Relaxed surfaces of MgPt3B2 (P6222)

Miller indices refer to the conventional cell with roughly a = 5.3 Å, c = 9.4 Å. A slab's termination, or an adsorbate's site, needn't be the most stable one. Unless it was free, the lattice is the bulk crystal's, which may come from another functional.

A (10-10) slab (12 B, 6 Mg and 18 Pt atoms), relaxed in RPBE with the first 16 atoms held:
36
Lattice="5.4153 0 0 0 9.5328 0 0 0 22.6322" pbc="T T F"
B 0 6.355 9.715
Mg 2.708 0 10.782
Pt 0 1.589 10.782
Mg 2.708 3.178 10.782
Pt 0 4.359 10.782
Mg 2.708 6.355 10.782
Pt 0 8.352 10.782
B 0 6.355 11.85
B 0.429 0 12.594
B 4.986 3.178 12.594
Pt 4.061 1.181 13.127
Pt 1.354 1.996 13.127
Pt 1.354 4.766 13.127
Pt 4.061 5.174 13.127
Pt 1.354 7.536 13.127
Pt 4.061 7.944 13.127
B 2.708 6.355 7.723
B 2.252 3.224 8.163
B 3.164 9.486 8.163
Pt 1.407 1.254 8.403
Pt 4.008 1.923 8.403
Pt 3.869 4.705 8.433
Pt 1.22 5.16 8.418
Pt 4.196 7.551 8.418
Pt 1.546 8.005 8.433
B 5.076 0.002 8.875
B 0.339 3.176 8.875
B 2.415 0.016 13.937
B 3.001 3.162 13.937
B 2.708 6.355 14.457
Mg 0 6.355 15.324
Mg 5.33 0.007 15.465
Pt 2.708 1.589 15.536
Mg 0.085 3.171 15.465
Pt 2.935 4.502 15.548
Pt 2.48 8.208 15.548

A (10-10) slab (12 B, 6 Mg and 18 Pt atoms), relaxed in RPBE with the first 19 atoms held:
36
Lattice="5.4153 0 0 0 9.5328 0 0 0 22.6322" pbc="T T F"
B 2.708 6.355 6.473
B 2.252 3.224 6.913
B 3.164 9.486 6.913
Pt 1.407 1.254 7.153
Pt 4.008 1.923 7.153
Pt 3.869 4.705 7.183
Pt 1.22 5.16 7.168
Pt 4.196 7.551 7.168
Pt 1.546 8.005 7.183
B 5.076 0.002 7.625
B 0.339 3.176 7.625
B 0 6.355 8.465
Mg 2.708 0 9.532
Pt 0 1.589 9.532
Mg 2.708 3.178 9.532
Pt 0 4.359 9.532
Mg 2.708 6.355 9.532
Pt 0 8.352 9.532
B 0 6.355 10.6
B 5.007 3.361 11.372
B 0.408 9.35 11.372
Pt 3.987 5.405 11.759
Pt 1.428 7.306 11.759
Pt 1.353 1.586 11.946
Pt 4.062 1.592 11.946
Pt 1.295 4.42 12.096
Pt 4.12 8.29 12.096
B 2.671 0.122 13
B 2.744 3.056 13
B 2.708 6.355 13.298
Mg 0 6.355 14.069
Mg 0.007 0.043 14.203
Mg 5.408 3.135 14.203
Pt 3.075 4.582 14.347
Pt 2.34 8.129 14.347
Pt 2.708 1.589 14.535

A (10-10) slab with C added as an adsorbate (12 B, 1 C, 6 Mg and 18 Pt atoms), relaxed in RPBE with the first 24 atoms held:
37
Lattice="5.4153 0 0 0 9.5328 0 0 0 22.6322" pbc="T T F"
Pt 2.708 1.589 5.846
Pt 2.935 4.502 5.834
Pt 2.48 8.208 5.834
Mg 5.33 0.007 5.917
Mg 0.085 3.171 5.917
Mg 0 6.355 6.058
B 2.708 6.355 6.925
B 2.415 0.016 7.445
B 3.001 3.162 7.445
Pt 4.061 1.181 8.255
Pt 1.354 1.996 8.255
Pt 1.354 4.766 8.255
Pt 4.061 5.174 8.255
Pt 1.354 7.536 8.255
Pt 4.061 7.944 8.255
B 0.429 0 8.789
B 4.986 3.178 8.789
B 0 6.355 9.532
Mg 2.708 0 10.6
Pt 0 1.589 10.6
Mg 2.708 3.178 10.6
Pt 0 4.359 10.6
Mg 2.708 6.355 10.6
Pt 0 8.352 10.6
B 0.004 6.376 11.408
B 0.382 3.314 12.515
B 5.243 9.419 12.58
Pt 1.291 5.43 12.76
Pt 3.983 4.384 12.855
Pt 1.652 8.276 12.888
Pt 4.063 1.65 13.005
Pt 4.233 7.287 12.995
Pt 1.414 1.585 13.056
B 3.392 9.269 13.209
B 2.292 3.331 13.806
B 2.958 6.005 14.047
C 2.538 4.645 14.481

A (10-10) slab (12 B, 6 Mg and 18 Pt atoms), relaxed in RPBE with the first 24 atoms held:
36
Lattice="5.4153 0 0 0 9.5328 0 0 0 22.6322" pbc="T T F"
Pt 2.708 1.589 5.846
Pt 2.935 4.502 5.834
Pt 2.48 8.208 5.834
Mg 5.33 0.007 5.917
Mg 0.085 3.171 5.917
Mg 0 6.355 6.058
B 2.708 6.355 6.925
B 2.415 0.016 7.445
B 3.001 3.162 7.445
Pt 4.061 1.181 8.255
Pt 1.354 1.996 8.255
Pt 1.354 4.766 8.255
Pt 4.061 5.174 8.255
Pt 1.354 7.536 8.255
Pt 4.061 7.944 8.255
B 0.429 0 8.789
B 4.986 3.178 8.789
B 0 6.355 9.532
Mg 2.708 0 10.6
Pt 0 1.589 10.6
Mg 2.708 3.178 10.6
Pt 0 4.359 10.6
Mg 2.708 6.355 10.6
Pt 0 8.352 10.6
B 0.003 6.355 11.47
B 0.291 3.23 12.556
B 5.13 9.473 12.56
Pt 1.144 5.256 12.945
Pt 4.278 7.447 12.947
Pt 1.403 1.327 12.984
Pt 4.019 1.843 12.987
Pt 3.783 4.601 12.954
Pt 1.638 8.102 12.951
B 2.199 3.256 13.214
B 3.223 9.446 13.214
B 2.711 6.351 13.599

A (10-12) slab (18 B, 9 Mg and 27 Pt atoms), relaxed in RPBE with the first 18 atoms held:
54
Lattice="5.4153 0 0 0 13.3736 0 0 0 23.8063" pbc="T T F"
Pt 1.354 9.863 10.518
Pt 0 13.191 10.503
Mg 0 6.795 10.789
B 4.986 11.079 10.966
B 0 1.989 11.142
Pt 4.061 3.727 11.06
Pt 1.354 4.018 11.346
B 3.137 10.33 11.726
Mg 2.708 1.241 11.903
Pt 2.708 7.928 11.903
B 3.137 5.525 12.08
Pt 1.354 11.837 12.46
B 0 0.492 12.664
Pt 4.061 12.128 12.746
B 4.986 4.776 12.841
Mg 0 9.06 13.017
Pt 0 2.664 13.303
Pt 1.354 5.992 13.289
B 2.603 6.005 7.319
Pt 2.11 4.103 7.486
Pt 2.374 12.736 7.541
Mg 2.336 10.005 7.643
Pt 1.062 7.379 8.04
Pt 3.828 7.554 7.951
B 5.217 9.213 7.965
B 4.301 13.273 7.964
Mg 4.879 4.782 8.105
B 0.562 0.178 8.368
Pt 5.326 11.318 8.366
Pt 4.139 1.843 8.977
B 2.751 3.559 9.358
Pt 1.409 1.899 9.451
B 2.365 8.02 9.611
Pt 4.057 9.414 9.935
Pt 2.776 5.914 9.985
Mg 2.733 12.219 9.982
Mg 2.733 3.637 13.824
Pt 2.776 9.942 13.821
Pt 4.057 6.441 13.872
B 2.365 7.835 14.196
Pt 1.409 0.583 14.355
B 2.751 12.296 14.448
Pt 4.139 0.638 14.83
B 0.562 2.304 15.439
Pt 5.326 4.537 15.441
Mg 4.879 11.073 15.702
B 4.301 2.582 15.843
B 5.217 6.642 15.841
Pt 1.062 8.476 15.766
Pt 3.828 8.301 15.855
Mg 2.336 5.851 16.164
Pt 2.374 3.12 16.265
Pt 2.11 11.752 16.321
B 2.603 9.85 16.487

A (10-12) slab with C added as an adsorbate (18 B, 1 C, 9 Mg and 27 Pt atoms), relaxed in RPBE with the first 34 atoms held:
55
Lattice="5.4153 0 0 0 13.3736 0 0 0 23.8063" pbc="T T F"
B 2.603 6.005 6.069
Pt 2.11 4.103 6.236
Pt 2.374 12.736 6.291
Mg 2.336 10.005 6.393
Pt 3.828 7.554 6.701
B 5.217 9.213 6.715
B 4.301 13.273 6.714
Pt 1.062 7.379 6.79
Mg 4.879 4.782 6.855
B 0.562 0.178 7.118
Pt 5.326 11.318 7.116
Pt 4.139 1.843 7.727
B 2.751 3.559 8.108
Pt 1.409 1.899 8.201
B 2.365 8.02 8.361
Pt 2.776 5.914 8.735
Pt 4.057 9.414 8.685
Mg 2.733 12.219 8.732
Pt 1.354 9.863 9.268
Pt 0 13.191 9.253
Mg 0 6.795 9.539
B 4.986 11.079 9.716
Pt 4.061 3.727 9.81
B 0 1.989 9.892
Pt 1.354 4.018 10.096
B 3.137 10.33 10.476
Mg 2.708 1.241 10.653
Pt 2.708 7.928 10.653
B 3.137 5.525 10.83
Pt 1.354 11.837 11.21
B 0 0.492 11.414
Pt 4.061 12.128 11.496
B 4.986 4.776 11.591
Mg 0 9.06 11.767
Pt 5.265 2.731 12.097
Pt 1.384 5.997 12.062
Pt 2.757 9.948 12.543
Pt 4.091 6.514 12.565
B 2.363 7.837 12.97
B 2.581 12.281 13.131
Pt 1.145 0.547 13.201
Mg 2.543 3.259 13.177
Pt 3.832 0.725 13.344
B 5.371 2.043 14.239
Pt 5.407 4.782 14.171
Mg 4.851 11.234 14.294
B 5.383 6.836 14.439
Pt 3.937 8.439 14.554
Pt 1.158 8.635 14.58
Mg 2.542 6.038 14.99
Pt 2.027 11.753 15.035
B 2.748 9.932 15.296
C 5.372 2.995 15.427
B 4.012 3.511 15.739
Pt 2.037 3.606 15.747

A (10-12) slab with C added as an adsorbate (18 B, 1 C, 9 Mg and 27 Pt atoms), relaxed in RPBE with the first 34 atoms held:
55
Lattice="5.4153 0 0 0 13.3736 0 0 0 23.8063" pbc="T T F"
B 2.603 6.005 6.069
Pt 2.11 4.103 6.236
Pt 2.374 12.736 6.291
Mg 2.336 10.005 6.393
Pt 3.828 7.554 6.701
B 5.217 9.213 6.715
B 4.301 13.273 6.714
Pt 1.062 7.379 6.79
Mg 4.879 4.782 6.855
B 0.562 0.178 7.118
Pt 5.326 11.318 7.116
Pt 4.139 1.843 7.727
B 2.751 3.559 8.108
Pt 1.409 1.899 8.201
B 2.365 8.02 8.361
Pt 2.776 5.914 8.735
Pt 4.057 9.414 8.685
Mg 2.733 12.219 8.732
Pt 1.354 9.863 9.268
Pt 0 13.191 9.253
Mg 0 6.795 9.539
B 4.986 11.079 9.716
Pt 4.061 3.727 9.81
B 0 1.989 9.892
Pt 1.354 4.018 10.096
B 3.137 10.33 10.476
Mg 2.708 1.241 10.653
Pt 2.708 7.928 10.653
B 3.137 5.525 10.83
Pt 1.354 11.837 11.21
B 0 0.492 11.414
Pt 4.061 12.128 11.496
B 4.986 4.776 11.591
Mg 0 9.06 11.767
Pt 5.198 2.628 12.024
Pt 1.223 6.061 12.016
Mg 2.54 3.649 12.568
Pt 2.745 9.938 12.605
Pt 3.936 6.418 12.655
B 2.229 7.834 12.917
Pt 1.368 0.642 13.1
B 2.661 12.27 13.134
Pt 4.094 0.585 13.639
B 0.161 2.22 14.219
Pt 4.774 4.294 14.245
Mg 5.356 11.429 14.231
Pt 1.064 8.753 14.483
B 3.857 2.4 14.685
Pt 3.761 8.371 14.668
Mg 1.84 5.881 14.827
B 2.602 10.137 14.909
Pt 1.958 3.075 14.986
B 4.687 6.177 15.061
Pt 2.593 12.079 15.161
C 5.341 7.421 15.471

A (10-12) slab (18 B, 9 Mg and 27 Pt atoms), relaxed in RPBE with the first 34 atoms held:
54
Lattice="5.4153 0 0 0 13.3736 0 0 0 23.8063" pbc="T T F"
B 2.603 6.005 6.069
Pt 2.11 4.103 6.236
Pt 2.374 12.736 6.291
Mg 2.336 10.005 6.393
Pt 3.828 7.554 6.701
B 5.217 9.213 6.715
B 4.301 13.273 6.714
Pt 1.062 7.379 6.79
Mg 4.879 4.782 6.855
B 0.562 0.178 7.118
Pt 5.326 11.318 7.116
Pt 4.139 1.843 7.727
B 2.751 3.559 8.108
Pt 1.409 1.899 8.201
B 2.365 8.02 8.361
Pt 2.776 5.914 8.735
Pt 4.057 9.414 8.685
Mg 2.733 12.219 8.732
Pt 1.354 9.863 9.268
Pt 0 13.191 9.253
Mg 0 6.795 9.539
B 4.986 11.079 9.716
Pt 4.061 3.727 9.81
B 0 1.989 9.892
Pt 1.354 4.018 10.096
B 3.137 10.33 10.476
Mg 2.708 1.241 10.653
Pt 2.708 7.928 10.653
B 3.137 5.525 10.83
Pt 1.354 11.837 11.21
B 0 0.492 11.414
Pt 4.061 12.128 11.496
B 4.986 4.776 11.591
Mg 0 9.06 11.767
Pt 5.226 2.64 12.038
Pt 1.278 6.043 12.046
Mg 2.617 3.655 12.565
Pt 3.993 6.438 12.629
Pt 2.762 9.942 12.571
B 2.331 7.85 12.953
Pt 1.359 0.63 13.084
B 2.686 12.301 13.157
Pt 4.083 0.586 13.639
B 0.46 2.305 14.189
Pt 5.241 4.526 14.177
Pt 1.033 8.485 14.525
Mg 4.889 11.094 14.476
B 4.205 2.568 14.59
B 5.173 6.641 14.575
Pt 3.797 8.31 14.61
Mg 2.274 5.849 14.903
Pt 2.283 3.12 15.001
Pt 2.143 11.806 15.07
B 2.571 9.885 15.208
